Relaxed structures from a DFT study of S substituting for Ti at the coincidence interface of C54 TiSi2(001) with Ta-terminated WC-type TaN(0001)

They can include metastable forms and reference structures, such as a clean host or a free molecule. Learned potentials proposed many of the starting structures, and made any amorphous part.

A periodic cell (N57SSi84Ta76Ti41), relaxed in r2SCAN with the first 59 atoms held:
259
Lattice="11.873 4.1324 0 2.3153 12.3972 0 0.4343 0.3208 24.1686" pbc="T T T"
Si 9.677 5.184 0.043
Si 1.862 6.778 0.019
Si 11.534 9.243 0.044
Si 6.886 9.517 0.03
Si 9.254 13.651 0
Si 4.654 2.365 0.056
Si 4.646 5.151 0.074
Si 6.914 6.719 0.055
Si 11.966 6.687 0.053
Ti 7.105 4.066 0.214
Ti 4.449 7.797 0.209
Si 2.211 9.549 0.192
Ti 6.93 12.13 0.25
Si 11.642 14.684 0.176
Ti 2.358 3.856 0.275
Ti 9.185 8.05 0.252
Ti 11.47 12.011 0.262
Ti 2.332 12.211 0.251
Si 2.337 1.17 0.476
Si 9.191 10.695 0.472
N 4.454 2.196 20.539
N 1.575 2.393 20.547
N 8.96 4.377 20.502
N 6.085 4.59 20.497
N 3.201 4.788 20.518
N 10.556 6.762 20.51
N 7.686 6.989 20.485
N 4.837 7.207 20.481
N 1.982 7.398 20.511
N 12.201 9.172 20.499
N 9.325 9.377 20.541
N 6.466 9.595 20.469
N 3.54 9.807 20.475
N 8.063 11.978 20.526
N 5.159 12.203 20.525
N 12.563 14.166 20.527
N 9.671 14.342 20.477
N 14.159 16.542 20.509
N 10.945 11.767 20.552
Ta 7.452 3.585 21.884
Ta 4.952 8.907 21.865
Ta 6.556 11.261 21.943
Ta 8.157 13.649 21.947
Ta 4.6 3.892 22.011
Ta 1.677 4.059 21.974
Ta 11.893 5.793 21.985
Ta 8.993 6.063 21.969
Ta 6.201 6.26 21.992
Ta 3.402 6.442 21.974
Ta 10.73 8.451 21.969
Ta 7.803 8.623 21.984
Ta 2.095 9.028 22.011
Ta 12.369 10.837 21.98
Ta 3.634 11.432 21.972
Ta 11.091 13.462 21.982
Ta 12.641 15.888 22.016
Ta 2.965 1.464 22.104
Ta 9.436 11.041 22.095
Si 5.025 10.939 24.163
Ti 3.355 5.913 2.215
Ti 8.177 5.916 2.204
Si 8.239 3.173 2.301
Si 0.97 4.547 2.298
Si 5.741 4.51 2.285
Si 10.535 4.499 2.307
Si 5.789 7.312 2.276
Si 10.561 7.293 2.263
Si 3.285 8.65 2.296
Ti 5.716 10.044 2.277
Si 12.854 11.465 2.324
Ti 8.124 14.19 2.307
Ti 1.022 1.817 2.395
Si 3.481 3.148 2.385
Si 8.048 8.692 2.353
Ti 10.506 10.019 2.39
Si 3.418 11.447 2.376
Si 8.092 11.464 2.421
Si 5.759 12.78 2.421
Si 10.427 12.786 2.4
Ti 12.858 14.181 2.376
Si 8.119 4.533 4.426
Ti 5.761 5.908 4.432
Ti 10.541 5.913 4.431
Si 3.41 7.28 4.431
Si 8.188 7.282 4.401
Si 5.695 8.63 4.402
Si 1 0.388 4.476
Ti 3.415 1.787 4.515
Si 1.066 3.212 4.503
Si 5.832 3.197 4.473
Si 3.357 4.535 4.458
Si 10.48 8.616 4.489
Ti 3.35 10.022 4.454
Ti 8.116 10.03 4.486
Ti 12.876 10.043 4.472
Si 5.755 11.399 4.464
Si 10.514 11.431 4.491
Si 8.076 12.823 4.505
Si 12.828 12.786 4.492
Ti 10.482 14.207 4.475
Si 12.871 15.582 4.48
Si 9.28 6.553 6.547
Ti 6.926 7.957 6.511
Si 4.577 9.288 6.526
Si 2.179 2.461 6.637
Ti 4.58 3.81 6.636
Ti 9.324 3.836 6.626
Si 2.232 5.191 6.619
Si 6.981 5.218 6.577
Si 11.758 5.269 6.588
Si 4.513 6.54 6.592
Ti 2.173 7.928 6.603
Ti 11.693 7.968 6.647
Si 9.344 9.347 6.585
Si 2.137 10.725 6.564
Si 6.904 10.742 6.563
Si 11.64 10.712 6.614
Ti 4.56 12.112 6.558
Ti 9.302 12.109 6.596
Si 6.965 13.507 6.643
Si 11.681 13.49 6.609
Si 9.238 14.841 6.633
Si 6.828 6.607 8.617
Si 2.207 9.393 8.647
Si 6.908 9.355 8.599
Si 4.592 10.646 8.57
Si 2.337 1.056 8.676
Si 9.37 5.276 8.747
Ti 9.324 7.916 8.673
Si 9.259 10.704 8.705
Ti 6.947 12.046 8.748
Si 9.302 13.518 8.749
Ti 14.021 16.263 8.674
Ti 2.228 3.796 8.821
Ti 7.021 3.885 8.808
Si 4.589 5.2 8.771
Si 2.1 6.513 8.767
Si 11.65 6.572 8.818
Ti 4.518 7.964 8.758
Si 11.688 9.394 8.783
Ti 11.702 12.112 8.766
Si 11.567 14.796 8.796
Si 4.81 2.361 8.895
Si 3.596 11.457 10.514
Si 7.935 8.598 10.559
Ti 1.296 1.844 10.807
Ti 7.881 6.034 10.788
Ti 10.224 9.813 10.828
Ti 5.758 9.996 10.794
Ti 13.049 14.27 10.826
Si 8.932 3.727 10.942
Ti 3.161 5.418 10.87
Si 3.763 2.818 11.033
Si 5.687 4.662 11.015
Si 1.58 7.469 10.978
Si 12.449 8.611 11.044
Si 8.056 11.296 11.047
Si 10.244 7.159 11.051
Si 5.352 7.314 11.086
Si 3.464 9.063 11.144
Si 5.816 12.608 11.056
Si 11.227 4.486 11.178
Si 11.122 12.131 11.197
S 9.477 14.323 11.515
Ta 7.834 8.669 13.131
Ta 3.645 11.465 13.116
Ta 7.418 3.687 13.229
Ta 9.111 6.051 13.242
Ta 12.353 10.781 13.227
Ta 2.967 1.492 13.274
Ta 4.551 3.89 13.292
Ta 1.761 4.056 13.291
Ta 11.962 5.828 13.294
Ta 6.197 6.248 13.27
Ta 3.327 6.524 13.307
Ta 10.737 8.438 13.281
Ta 4.958 8.874 13.307
Ta 2.015 9.063 13.32
Ta 9.469 11.074 13.259
Ta 6.544 11.269 13.288
Ta 11.037 13.488 13.301
Ta 8.107 13.648 13.278
Ta 12.626 15.791 13.306
N 8.944 4.375 14.73
N 6.08 4.603 14.74
N 10.581 6.781 14.748
N 7.715 6.994 14.683
N 12.23 9.145 14.74
N 9.329 9.386 14.693
N 6.457 9.598 14.714
N 3.547 9.824 14.715
N 10.95 11.776 14.725
N 8.056 11.993 14.738
N 5.15 12.207 14.706
N 9.629 14.386 14.725
N 14.16 16.545 14.713
N 4.457 2.211 14.756
N 1.587 2.407 14.753
N 3.214 4.832 14.751
N 4.84 7.203 14.755
N 1.933 7.41 14.766
N 12.548 14.156 14.772
Ta 7.829 8.656 16.14
Ta 3.667 11.479 16.149
Ta 2.965 1.47 16.184
Ta 7.461 3.649 16.163
Ta 4.585 3.866 16.187
Ta 1.709 4.08 16.186
Ta 11.959 5.822 16.178
Ta 9.081 6.045 16.16
Ta 6.211 6.266 16.168
Ta 3.327 6.477 16.186
Ta 10.701 8.436 16.173
Ta 4.945 8.873 16.166
Ta 2.057 9.086 16.186
Ta 12.317 10.824 16.176
Ta 9.437 11.043 16.169
Ta 6.554 11.263 16.164
Ta 11.043 13.433 16.182
Ta 8.159 13.653 16.179
Ta 12.656 15.83 16.178
N 4.463 2.194 17.635
N 1.587 2.41 17.637
N 8.963 4.374 17.615
N 6.086 4.59 17.62
N 3.205 4.804 17.633
N 10.58 6.766 17.621
N 7.707 6.99 17.61
N 4.828 7.202 17.615
N 1.942 7.415 17.63
N 12.2 9.158 17.628
N 9.32 9.38 17.617
N 6.447 9.596 17.605
N 3.556 9.817 17.612
N 10.934 11.763 17.628
N 8.056 11.982 17.623
N 5.166 12.204 17.62
N 12.548 14.159 17.631
N 9.664 14.374 17.62
N 14.161 16.55 17.619
Ta 4.943 8.87 19.047
Ta 2.964 1.468 19.101
Ta 7.466 3.642 19.057
Ta 4.583 3.858 19.083
Ta 1.703 4.076 19.085
Ta 11.955 5.821 19.081
Ta 9.081 6.04 19.065
Ta 6.203 6.256 19.06
Ta 3.328 6.467 19.075
Ta 10.698 8.435 19.076
Ta 7.826 8.657 19.058
Ta 2.059 9.084 19.077
Ta 12.32 10.823 19.081
Ta 9.442 11.04 19.094
Ta 6.556 11.262 19.065
Ta 3.669 11.479 19.065
Ta 11.052 13.426 19.079
Ta 8.167 13.644 19.074
Ta 12.661 15.823 19.077

A periodic cell (N57SSi84Ta76Ti41), relaxed in r2SCAN with the first 59 atoms held:
259
Lattice="11.873 4.1324 0 2.3153 12.3972 0 0.4343 0.3208 24.1686" pbc="T T T"
Si 9.677 5.184 0.043
Si 1.862 6.778 0.019
Si 11.534 9.243 0.044
Si 6.886 9.517 0.03
Si 9.254 13.651 0
Si 4.654 2.365 0.056
Si 4.646 5.151 0.074
Si 6.914 6.719 0.055
Si 11.966 6.687 0.053
Ti 7.105 4.066 0.214
Ti 4.449 7.797 0.209
Si 2.211 9.549 0.192
Ti 6.93 12.13 0.25
Si 11.642 14.684 0.176
Ti 2.358 3.856 0.275
Ti 9.185 8.05 0.252
Ti 11.47 12.011 0.262
Ti 2.332 12.211 0.251
Si 2.337 1.17 0.476
Si 9.191 10.695 0.472
N 4.454 2.196 20.539
N 1.575 2.393 20.547
N 8.96 4.377 20.502
N 6.085 4.59 20.497
N 3.201 4.788 20.518
N 10.556 6.762 20.51
N 7.686 6.989 20.485
N 4.837 7.207 20.481
N 1.982 7.398 20.511
N 12.201 9.172 20.499
N 9.325 9.377 20.541
N 6.466 9.595 20.469
N 3.54 9.807 20.475
N 8.063 11.978 20.526
N 5.159 12.203 20.525
N 12.563 14.166 20.527
N 9.671 14.342 20.477
N 14.159 16.542 20.509
N 10.945 11.767 20.552
Ta 7.452 3.585 21.884
Ta 4.952 8.907 21.865
Ta 6.556 11.261 21.943
Ta 8.157 13.649 21.947
Ta 4.6 3.892 22.011
Ta 1.677 4.059 21.974
Ta 11.893 5.793 21.985
Ta 8.993 6.063 21.969
Ta 6.201 6.26 21.992
Ta 3.402 6.442 21.974
Ta 10.73 8.451 21.969
Ta 7.803 8.623 21.984
Ta 2.095 9.028 22.011
Ta 12.369 10.837 21.98
Ta 3.634 11.432 21.972
Ta 11.091 13.462 21.982
Ta 12.641 15.888 22.016
Ta 2.965 1.464 22.104
Ta 9.436 11.041 22.095
Si 5.025 10.939 24.163
Ti 3.373 5.953 2.212
Ti 8.195 5.961 2.208
Si 8.264 3.214 2.303
Si 10.555 4.544 2.311
Si 0.986 4.588 2.293
Si 5.764 4.553 2.283
Si 10.578 7.337 2.267
Si 5.809 7.363 2.279
Si 3.309 8.696 2.296
Ti 5.737 10.088 2.283
Si 12.872 11.511 2.321
Ti 8.145 14.231 2.304
Ti 1.04 1.862 2.397
Si 3.499 3.191 2.386
Si 8.068 8.737 2.361
Ti 10.527 10.066 2.393
Si 3.436 11.491 2.377
Si 8.115 11.507 2.421
Si 5.779 12.827 2.43
Si 10.443 12.832 2.404
Ti 12.882 14.226 2.37
Si 8.137 4.592 4.427
Ti 5.79 5.962 4.425
Ti 10.554 5.969 4.436
Si 3.431 7.336 4.417
Si 8.212 7.34 4.42
Si 5.724 8.686 4.419
Si 1.03 0.447 4.477
Ti 3.437 1.849 4.528
Si 5.858 3.248 4.457
Si 1.085 3.266 4.506
Si 3.368 4.598 4.455
Si 10.497 8.669 4.492
Ti 3.379 10.076 4.458
Ti 8.138 10.091 4.498
Ti 12.898 10.097 4.465
Si 5.782 11.452 4.474
Si 10.543 11.488 4.496
Si 12.853 12.842 4.48
Si 8.108 12.876 4.501
Ti 10.507 14.259 4.488
Si 12.901 15.625 4.479
Ti 6.97 8.045 6.542
Si 6.956 2.562 6.611
Ti 4.615 3.934 6.596
Ti 9.371 3.931 6.6
Si 7.01 5.314 6.591
Si 11.783 5.341 6.569
Si 4.548 6.646 6.562
Si 9.315 6.634 6.569
Ti 2.22 8.028 6.58
Si 4.618 9.4 6.551
Si 9.397 9.45 6.592
Si 2.184 10.798 6.577
Si 6.939 10.832 6.587
Si 11.708 10.791 6.615
Ti 4.588 12.196 6.565
Ti 9.342 12.203 6.607
Si 6.999 13.58 6.628
Si 11.744 13.565 6.6
Si 2.208 2.574 6.655
Si 2.275 5.328 6.658
Ti 11.737 8.066 6.651
Si 6.988 9.462 8.633
Si 4.63 10.765 8.618
Si 2.319 1.152 8.681
Si 4.627 5.433 8.693
Si 6.914 6.706 8.68
Ti 9.387 8.034 8.679
Ti 4.605 8.076 8.747
Si 2.25 9.443 8.688
Si 9.296 10.793 8.705
Ti 11.746 12.185 8.745
Si 9.406 13.606 8.737
Si 11.675 14.932 8.744
Ti 14.041 16.354 8.67
Si 4.622 2.546 8.75
Ti 6.978 3.954 8.81
Si 9.4 5.311 8.786
Si 11.69 6.635 8.763
Si 2.248 6.688 8.792
Si 11.817 9.492 8.792
Ti 6.979 12.192 8.78
Ti 2.23 3.937 8.917
Si 8.078 8.719 10.604
Si 3.489 11.479 10.563
Ti 1.177 1.733 10.819
Ti 7.995 6.06 10.812
Ti 5.811 10.097 10.809
Ti 10.441 10.089 10.844
Si 10.381 12.774 10.831
Ti 8.227 14.401 10.847
Ti 13.018 14.381 10.806
Si 3.499 2.754 10.952
Si 8.422 3.221 10.997
Si 10.752 4.661 11.036
Si 12.304 8.35 11.024
Si 3.431 8.86 11.012
Si 6.049 4.533 11.118
Si 10.195 7.221 11.079
Si 5.726 7.519 11.062
Si 8.099 11.618 11.091
Si 12.714 11.847 11.082
Si 5.738 12.606 11.06
S 3.001 5.001 11.365
Ta 7.807 8.633 13.149
Ta 3.662 11.445 13.123
Ta 4.584 3.842 13.204
Ta 6.216 6.215 13.249
Ta 3.328 6.475 13.245
Ta 2.015 9.019 13.245
Ta 11.032 13.468 13.213
Ta 2.978 1.469 13.26
Ta 7.408 3.638 13.314
Ta 1.712 4.021 13.294
Ta 11.929 5.793 13.286
Ta 9.121 6.047 13.282
Ta 10.733 8.436 13.313
Ta 4.931 8.842 13.275
Ta 12.3 10.752 13.304
Ta 9.449 11.039 13.285
Ta 6.541 11.249 13.305
Ta 12.59 15.794 13.258
Ta 8.169 13.572 13.365
N 4.469 2.183 14.742
N 1.58 2.381 14.747
N 8.947 4.36 14.747
N 6.061 4.576 14.734
N 3.209 4.799 14.729
N 7.706 6.973 14.701
N 4.818 7.172 14.721
N 1.946 7.384 14.732
N 9.317 9.362 14.717
N 6.437 9.57 14.706
N 3.539 9.798 14.694
N 10.945 11.758 14.727
N 5.15 12.188 14.713
N 12.541 14.135 14.72
N 14.149 16.522 14.694
N 10.573 6.763 14.768
N 12.218 9.113 14.77
N 8.053 11.938 14.778
N 9.664 14.356 14.754
Ta 7.818 8.636 16.148
Ta 3.662 11.461 16.14
Ta 2.965 1.454 16.178
Ta 7.463 3.631 16.178
Ta 4.579 3.849 16.169
Ta 1.707 4.06 16.188
Ta 11.956 5.802 16.178
Ta 9.076 6.028 16.174
Ta 6.199 6.247 16.159
Ta 3.323 6.458 16.165
Ta 10.697 8.416 16.191
Ta 4.934 8.853 16.15
Ta 2.056 9.069 16.158
Ta 12.32 10.808 16.183
Ta 9.436 11.023 16.186
Ta 6.546 11.241 16.174
Ta 11.049 13.415 16.171
Ta 8.162 13.633 16.193
Ta 12.657 15.809 16.165
N 4.46 2.184 17.633
N 1.586 2.397 17.636
N 8.965 4.359 17.619
N 6.079 4.578 17.616
N 3.206 4.791 17.624
N 10.579 6.752 17.629
N 7.699 6.976 17.612
N 4.82 7.189 17.606
N 1.945 7.405 17.622
N 12.201 9.145 17.634
N 9.316 9.367 17.626
N 6.439 9.581 17.606
N 3.551 9.803 17.6
N 10.936 11.754 17.631
N 8.053 11.968 17.631
N 5.161 12.192 17.619
N 12.549 14.146 17.619
N 9.668 14.36 17.626
N 14.159 16.536 17.616
Ta 4.939 8.862 19.042
Ta 2.963 1.462 19.099
Ta 7.465 3.635 19.06
Ta 4.582 3.851 19.079
Ta 1.704 4.07 19.085
Ta 11.955 5.813 19.081
Ta 9.079 6.033 19.069
Ta 6.199 6.249 19.058
Ta 3.326 6.461 19.068
Ta 10.697 8.428 19.082
Ta 7.822 8.65 19.061
Ta 2.059 9.077 19.069
Ta 12.321 10.817 19.081
Ta 9.441 11.034 19.099
Ta 6.553 11.255 19.068
Ta 3.667 11.471 19.062
Ta 11.054 13.42 19.077
Ta 8.166 13.638 19.078
Ta 12.662 15.816 19.074

A periodic cell (N57SSi84Ta76Ti41), relaxed in r2SCAN with the first 59 atoms held:
259
Lattice="11.873 4.1324 0 2.3153 12.3972 0 0.4343 0.3208 24.1686" pbc="T T T"
Si 9.677 5.184 0.043
Si 1.862 6.778 0.019
Si 11.534 9.243 0.044
Si 6.886 9.517 0.03
Si 9.254 13.651 0
Si 4.654 2.365 0.056
Si 4.646 5.151 0.074
Si 6.914 6.719 0.055
Si 11.966 6.687 0.053
Ti 7.105 4.066 0.214
Ti 4.449 7.797 0.209
Si 2.211 9.549 0.192
Ti 6.93 12.13 0.25
Si 11.642 14.684 0.176
Ti 2.358 3.856 0.275
Ti 9.185 8.05 0.252
Ti 11.47 12.011 0.262
Ti 2.332 12.211 0.251
Si 2.337 1.17 0.476
Si 9.191 10.695 0.472
N 4.454 2.196 20.539
N 1.575 2.393 20.547
N 8.96 4.377 20.502
N 6.085 4.59 20.497
N 3.201 4.788 20.518
N 10.556 6.762 20.51
N 7.686 6.989 20.485
N 4.837 7.207 20.481
N 1.982 7.398 20.511
N 12.201 9.172 20.499
N 9.325 9.377 20.541
N 6.466 9.595 20.469
N 3.54 9.807 20.475
N 8.063 11.978 20.526
N 5.159 12.203 20.525
N 12.563 14.166 20.527
N 9.671 14.342 20.477
N 14.159 16.542 20.509
N 10.945 11.767 20.552
Ta 7.452 3.585 21.884
Ta 4.952 8.907 21.865
Ta 6.556 11.261 21.943
Ta 8.157 13.649 21.947
Ta 4.6 3.892 22.011
Ta 1.677 4.059 21.974
Ta 11.893 5.793 21.985
Ta 8.993 6.063 21.969
Ta 6.201 6.26 21.992
Ta 3.402 6.442 21.974
Ta 10.73 8.451 21.969
Ta 7.803 8.623 21.984
Ta 2.095 9.028 22.011
Ta 12.369 10.837 21.98
Ta 3.634 11.432 21.972
Ta 11.091 13.462 21.982
Ta 12.641 15.888 22.016
Ta 2.965 1.464 22.104
Ta 9.436 11.041 22.095
Si 5.025 10.939 24.163
Ti 3.371 5.916 2.217
Ti 8.19 5.923 2.2
Si 8.255 3.172 2.298
Si 5.758 4.512 2.288
Si 10.548 4.498 2.3
Si 0.984 4.555 2.299
Si 5.802 7.315 2.282
Si 10.577 7.299 2.251
Si 3.298 8.65 2.299
Ti 5.732 10.043 2.287
Si 12.867 11.468 2.325
Ti 8.137 14.191 2.302
Ti 1.033 1.822 2.395
Si 3.497 3.148 2.381
Si 8.06 8.698 2.356
Ti 10.52 10.024 2.388
Si 3.434 11.444 2.366
Si 8.104 11.468 2.416
Si 5.768 12.782 2.426
Si 10.442 12.793 2.409
Ti 12.875 14.18 2.364
Si 8.144 4.545 4.409
Ti 5.797 5.904 4.438
Ti 10.575 5.913 4.408
Si 3.459 7.285 4.428
Si 8.21 7.297 4.406
Si 5.756 8.623 4.435
Si 12.939 15.569 4.45
Ti 3.446 1.791 4.524
Si 1.099 3.218 4.507
Si 5.866 3.189 4.463
Si 3.385 4.54 4.452
Si 10.521 8.611 4.472
Ti 3.411 10.02 4.452
Ti 8.15 10.038 4.485
Ti 12.918 10.051 4.479
Si 5.814 11.399 4.479
Si 10.559 11.43 4.49
Si 3.37 12.787 4.466
Si 8.11 12.82 4.492
Si 12.884 12.789 4.483
Ti 10.528 14.208 4.492
Ti 9.382 3.827 6.532
Si 9.322 6.538 6.521
Si 4.644 9.297 6.536
Si 2.196 2.482 6.641
Ti 4.637 3.856 6.606
Si 2.292 5.221 6.635
Si 7.05 5.22 6.602
Si 11.778 5.249 6.552
Si 4.577 6.56 6.599
Ti 2.232 7.935 6.592
Ti 7.005 7.936 6.591
Si 9.383 9.321 6.552
Si 2.206 10.71 6.554
Si 6.972 10.71 6.622
Si 11.697 10.721 6.627
Ti 4.604 12.121 6.561
Ti 9.341 12.12 6.578
Si 7.006 13.506 6.631
Si 11.728 13.466 6.607
Si 9.303 14.875 6.629
Ti 11.719 7.976 6.658
Si 9.426 5.255 8.583
Si 4.747 10.651 8.573
Si 9.359 10.695 8.577
Si 2.366 1.077 8.697
Si 4.727 5.261 8.744
Ti 9.391 7.873 8.676
Si 7.121 9.322 8.69
Si 2.329 9.358 8.659
Si 9.271 13.479 8.69
Si 11.856 14.857 8.655
Ti 14.118 16.245 8.671
Si 4.571 2.49 8.751
Ti 7.059 3.828 8.826
Si 7.069 6.515 8.842
Si 11.683 6.517 8.773
Si 2.142 6.56 8.781
Ti 4.671 7.967 8.76
Si 11.693 9.419 8.819
Ti 7.033 12.107 8.807
Ti 11.751 12.13 8.776
Ti 2.181 3.858 8.857
Si 3.711 11.377 10.514
Si 10.596 14.146 10.568
Ti 1.236 1.809 10.791
Ti 3.463 5.756 10.82
Ti 9.759 9.649 10.771
Ti 5.961 10.034 10.813
Ti 13.123 14.263 10.792
Ti 8.118 14.395 10.82
Si 8.095 7.599 10.922
Si 3.456 3.151 10.983
Si 5.805 4.643 10.999
Si 10.581 7.069 10.988
Si 5.547 7.422 11.045
Si 13.39 11.633 11.007
Si 5.807 12.686 11.047
Si 12.383 8.755 11.077
Si 3.549 8.879 11.09
Si 11.365 4.294 11.172
Si 8.101 11.79 11.202
Si 10.966 11.842 11.218
S 8.809 4.472 11.498
Ta 3.673 11.48 13.119
Ta 2.982 1.529 13.235
Ta 7.371 3.651 13.238
Ta 4.575 3.88 13.246
Ta 9.038 6.115 13.229
Ta 6.14 6.263 13.239
Ta 7.798 8.69 13.231
Ta 12.316 10.803 13.249
Ta 11.019 13.477 13.247
Ta 1.755 4.065 13.255
Ta 11.92 5.844 13.263
Ta 3.278 6.537 13.346
Ta 10.693 8.462 13.276
Ta 4.949 8.887 13.315
Ta 2.023 9.08 13.302
Ta 9.452 11.05 13.304
Ta 6.533 11.269 13.337
Ta 8.151 13.592 13.346
Ta 12.592 15.816 13.275
N 4.459 2.207 14.745
N 1.569 2.414 14.72
N 8.921 4.395 14.708
N 6.062 4.596 14.727
N 3.198 4.826 14.742
N 10.55 6.785 14.729
N 7.678 7.006 14.713
N 12.204 9.144 14.729
N 9.308 9.383 14.731
N 3.536 9.831 14.717
N 10.935 11.776 14.742
N 5.141 12.222 14.715
N 12.529 14.161 14.741
N 9.651 14.388 14.739
N 14.14 16.557 14.684
N 4.82 7.202 14.751
N 1.901 7.429 14.772
N 6.427 9.611 14.757
N 8.051 11.962 14.787
Ta 3.653 11.49 16.144
Ta 2.954 1.478 16.172
Ta 7.453 3.655 16.16
Ta 4.572 3.867 16.176
Ta 1.695 4.081 16.172
Ta 11.947 5.827 16.161
Ta 9.067 6.051 16.155
Ta 6.193 6.265 16.165
Ta 3.309 6.478 16.187
Ta 10.69 8.434 16.175
Ta 7.811 8.655 16.169
Ta 4.927 8.877 16.175
Ta 2.043 9.095 16.181
Ta 12.304 10.826 16.182
Ta 9.428 11.043 16.196
Ta 6.54 11.268 16.189
Ta 11.039 13.439 16.175
Ta 8.157 13.655 16.191
Ta 12.646 15.838 16.161
N 4.454 2.197 17.633
N 1.579 2.413 17.627
N 8.957 4.377 17.608
N 6.076 4.591 17.616
N 3.196 4.804 17.628
N 10.572 6.766 17.618
N 7.694 6.986 17.614
N 4.817 7.201 17.616
N 1.934 7.42 17.63
N 12.194 9.157 17.627
N 9.315 9.378 17.63
N 6.434 9.598 17.619
N 3.545 9.822 17.611
N 10.93 11.769 17.634
N 8.05 11.985 17.637
N 5.154 12.213 17.623
N 12.54 14.165 17.625
N 9.662 14.377 17.623
N 14.152 16.556 17.612
Ta 2.959 1.471 19.098
Ta 7.462 3.644 19.055
Ta 4.579 3.859 19.079
Ta 1.699 4.077 19.081
Ta 11.951 5.822 19.076
Ta 9.077 6.04 19.064
Ta 6.197 6.255 19.06
Ta 3.323 6.467 19.074
Ta 10.695 8.434 19.078
Ta 7.821 8.656 19.066
Ta 4.936 8.871 19.05
Ta 2.054 9.086 19.075
Ta 12.317 10.823 19.082
Ta 9.439 11.042 19.102
Ta 6.55 11.265 19.073
Ta 3.663 11.482 19.064
Ta 11.05 13.429 19.078
Ta 8.163 13.648 19.078
Ta 12.657 15.826 19.072
